Relaxed crystal structures

K4Ag3NiTe4 (P-42m), relaxed in r2SCAN:
{"group": "P-42m", "cell": {"a": 6.708, "c": 7.906}, "sites": [["Ni", "1a", 0, 0, 0], ["Ag", "1d", 0.5, 0.5, 0], ["Ag", "2e", 0.5, 0, 0], ["Te", "4n", 0.2366, 0.2366, 0.2064], ["K", "4n", 0.2555, 0.2555, 0.6691]]}

Mn4AgAl3 (P4/mmm), relaxed in PBEsol:
{"group": "P4/mmm", "cell": {"a": 2.754, "c": 13.097}, "sites": [["Ag", "1a", 0, 0, 0], ["Al", "2h", 0.5, 0.5, 0.1602], ["Mn", "2g", 0, 0, 0.2821], ["Mn", "2h", 0.5, 0.5, 0.3806], ["Al", "1b", 0, 0, 0.5]]}

Fe3AgAl2B3 (Cmcm), relaxed in PBEsol:
{"group": "Cmcm", "cell": {"a": 2.795, "b": 45.067, "c": 2.877}, "sites": [["Fe", "4c", 0, 0.4747, 0.25], ["Fe", "4c", 0, 0.4032, 0.25], ["Fe", "4c", 0, 0.6475, 0.25], ["B", "4c", 0, 0.0108, 0.25], ["B", "4c", 0, 0.1114, 0.25], ["B", "4c", 0, 0.867, 0.25], ["Al", "4c", 0, 0.0611, 0.25], ["Al", "4c", 0, 0.816, 0.25], ["Ag", "4c", 0, 0.7261, 0.25]]}

Co4AgZn5 (P4/mmm), relaxed in PBEsol:
{"group": "P4/mmm", "cell": {"a": 2.807, "c": 15.354}, "sites": [["Ag", "1a", 0, 0, 0], ["Zn", "2h", 0.5, 0.5, 0.1245], ["Co", "2g", 0, 0, 0.2191], ["Zn", "2h", 0.5, 0.5, 0.3124], ["Co", "2g", 0, 0, 0.4068], ["Zn", "1d", 0.5, 0.5, 0.5]]}

Co4AgZn5 (C2221), relaxed in PBEsol:
{"group": "C222_1", "cell": {"a": 8.96, "b": 8.925, "c": 6.231}, "sites": [["Ag", "4a", 0.9572, 0, 0], ["Zn", "4b", 0, 0.4543, 0.25], ["Zn", "8c", 0.7859, 0.9166, 0.3272], ["Zn", "8c", 0.9128, 0.7106, 0.0776], ["Co", "8c", 0.6864, 0.8739, 0.9386], ["Co", "8c", 0.8709, 0.1993, 0.307]]}
